Relaxed crystal structures

MgVO2 (Pmmn), relaxed in r2SCAN+U:
{"group": "Pmmn", "origin": 2, "cell": {"a": 2.971, "b": 4.284, "c": 6.091}, "sites": [["Mg", "2a", 0.25, 0.25, 0.1227], ["V", "2a", 0.25, 0.25, 0.6252], ["O", "2b", 0.25, 0.75, 0.1164], ["O", "2b", 0.25, 0.75, 0.6358]]}

CaMg7V6O14 (R-3), relaxed in r2SCAN+U:
{"group": "R-3", "cell": {"a": 7.968, "c": 15.118}, "sites": [["Ca", "3a", 0, 0, 0], ["Mg", "3b", 0, 0, 0.5], ["Mg", "18f", 0.4268, 0.2836, 0.5009], ["V", "18f", 0.4285, 0.284, 0.0004], ["O", "18f", 0.2461, 0.0475, 0.0906], ["O", "18f", 0.3811, 0.4776, 0.0863], ["O", "6c", 0, 0, 0.2463]]}

CaMg6V5O12 (Cm), relaxed in r2SCAN+U:
{"group": "Cm", "cell": {"a": 10.105, "b": 9.126, "c": 5.277, "beta": 100.37}, "sites": [["V", "2a", 0, 0, 0], ["V", "4b", 0.001, 0.3318, 0.004], ["V", "4b", 0.2472, 0.1651, 0.2464], ["Ca", "2a", 0.4959, 0, 0.5007], ["Mg", "2a", 0.7525, 0, 0.2555], ["Mg", "4b", 0.4977, 0.3355, 0.5015], ["Mg", "2a", 0.2449, 0, 0.7458], ["Mg", "4b", 0.2513, 0.3338, 0.7553], ["O", "2a", 0.1203, 0, 0.3854], ["O", "4b", 0.1298, 0.3275, 0.3801], ["O", "4b", 0.3679, 0.1766, 0.6327], ["O", "2a", 0.8725, 0, 0.6212], ["O", "2a", 0.6368, 0, 0.8947], ["O", "4b", 0.6246, 0.3331, 0.8637], ["O", "2a", 0.3667, 0, 0.0957], ["O", "4b", 0.3742, 0.3353, 0.1315]]}

Mg7V5O12 (Cm), relaxed in r2SCAN+U:
{"group": "Cm", "cell": {"a": 9.965, "b": 8.997, "c": 5.244, "beta": 100.39}, "sites": [["V", "2a", 0, 0, 0], ["V", "4b", 0.0009, 0.3323, 0.0058], ["V", "4b", 0.2453, 0.1661, 0.2491], ["Mg", "2a", 0.4983, 0, 0.5056], ["Mg", "2a", 0.7474, 0, 0.2535], ["Mg", "4b", 0.4974, 0.3329, 0.5014], ["Mg", "2a", 0.2501, 0, 0.7503], ["Mg", "4b", 0.25, 0.3339, 0.752], ["O", "2a", 0.1195, 0, 0.3876], ["O", "4b", 0.1227, 0.3367, 0.3878], ["O", "4b", 0.374, 0.1663, 0.6272], ["O", "2a", 0.8718, 0, 0.6208], ["O", "2a", 0.6291, 0, 0.8762], ["O", "4b", 0.6268, 0.3336, 0.8627], ["O", "2a", 0.3737, 0, 0.1273], ["O", "4b", 0.3711, 0.3364, 0.1298]]}

Mg9V7O16 (C2/m), relaxed in r2SCAN+U:
{"group": "C2/m", "cell": {"a": 10.333, "b": 11.992, "c": 5.264, "beta": 109.17}, "sites": [["Mg", "2a", 0, 0, 0], ["V", "4g", 0, 0.2501, 0], ["V", "2b", 0, 0.5, 0], ["V", "8j", 0.2504, 0.1233, 0.0004], ["Mg", "4h", 0, 0.1247, 0.5], ["Mg", "4h", 0, 0.3749, 0.5], ["Mg", "4i", 0.249, 0, 0.5], ["Mg", "4f", 0.25, 0.25, 0.5], ["O", "4i", 0.8794, 0, 0.2577], ["O", "8j", 0.8759, 0.2498, 0.2623], ["O", "4i", 0.378, 0, 0.2643], ["O", "8j", 0.1246, 0.1227, 0.2574], ["O", "8j", 0.1273, 0.3752, 0.2636]]}

Mg2VO3 (Cm), relaxed in r2SCAN+U:
{"group": "Cm", "cell": {"a": 10.021, "b": 8.958, "c": 7.353, "beta": 119.6}, "sites": [["V", "2a", 0, 0, 0.998], ["V", "4b", 0.9982, 0.334, 0.9936], ["V", "4b", 0.901, 0.1647, 0.6015], ["Mg", "2a", 0.3999, 0, 0.5964], ["Mg", "2a", 0.7989, 0, 0.1978], ["Mg", "4b", 0.8004, 0.3332, 0.2], ["Mg", "2a", 0.2006, 0, 0.7973], ["Mg", "4b", 0.1995, 0.3328, 0.7967], ["Mg", "2a", 0.5982, 0, 0.3959], ["Mg", "4b", 0.5989, 0.3331, 0.3961], ["O", "2a", 0.7917, 0, 0.6971], ["O", "4b", 0.7939, 0.336, 0.6926], ["O", "2a", 0.2031, 0, 0.302], ["O", "4b", 0.1991, 0.3341, 0.2976], ["O", "2a", 0.6024, 0, 0.8918], ["O", "4b", 0.6085, 0.3339, 0.9005], ["O", "2a", 0.0029, 0, 0.4933], ["O", "4b", 0.0008, 0.3348, 0.4962], ["O", "2a", 0.3966, 0, 0.1013], ["O", "4b", 0.3962, 0.3333, 0.1008]]}

CaMg9V5O15 (Cm), relaxed in r2SCAN+U:
{"group": "Cm", "cell": {"a": 10.116, "b": 9.05, "c": 7.429, "beta": 119.67}, "sites": [["V", "2a", 0.003, 0, 0.003], ["V", "4b", 0.9971, 0.3336, 0.9914], ["V", "4b", 0.8996, 0.1636, 0.6013], ["Mg", "2a", 0.3981, 0, 0.5981], ["Mg", "2a", 0.8015, 0, 0.1951], ["Mg", "4b", 0.7985, 0.3338, 0.1969], ["Mg", "2a", 0.1964, 0, 0.7935], ["Mg", "4b", 0.1998, 0.3313, 0.8005], ["Ca", "2a", 0.6004, 0, 0.3943], ["Mg", "4b", 0.5993, 0.3356, 0.3964], ["O", "2a", 0.8016, 0, 0.717], ["O", "4b", 0.7928, 0.3352, 0.6923], ["O", "2a", 0.2052, 0, 0.3052], ["O", "4b", 0.204, 0.3249, 0.2895], ["O", "2a", 0.6018, 0, 0.8919], ["O", "4b", 0.6054, 0.3335, 0.8986], ["O", "2a", 0.002, 0, 0.4923], ["O", "4b", 0.9969, 0.327, 0.5023], ["O", "2a", 0.3839, 0, 0.083], ["O", "4b", 0.3981, 0.3322, 0.1017]]}

CaMg12V5O18 (Cm), relaxed in r2SCAN+U:
{"group": "Cm", "cell": {"a": 13.187, "b": 9.013, "c": 6.07, "beta": 103.14}, "sites": [["V", "2a", 0.998, 0, 0.998], ["V", "4b", 0.0018, 0.3319, 0.9974], ["V", "4b", 0.1666, 0.1639, 0.8314], ["Ca", "2a", 0.3349, 0, 0.1606], ["Mg", "4b", 0.3338, 0.3362, 0.1655], ["Mg", "2a", 0.667, 0, 0.8307], ["Mg", "2a", 0.334, 0, 0.66], ["Mg", "4b", 0.3329, 0.3359, 0.6623], ["Mg", "2a", -0.0002, 0, 0.4969], ["Mg", "4b", 0.0019, 0.3319, 0.501], ["Mg", "2a", 0.6689, 0, 0.3343], ["Mg", "4b", 0.6661, 0.3307, 0.3348], ["O", "2a", 0.1603, 0, 0.0916], ["O", "4b", 0.17, 0.3347, 0.0867], ["O", "2a", 0.8297, 0, 0.9129], ["O", "4b", 0.8343, 0.3236, 0.9004], ["O", "2a", 0.5006, 0, 0.7394], ["O", "4b", 0.4986, 0.3351, 0.7382], ["O", "2a", 0.1674, 0, 0.5716], ["O", "4b", 0.1666, 0.335, 0.5803], ["O", "2a", 0.8335, 0, 0.4138], ["O", "4b", 0.8336, 0.3252, 0.4242], ["O", "2a", 0.5105, 0, 0.2614], ["O", "4b", 0.4996, 0.3325, 0.2572]]}
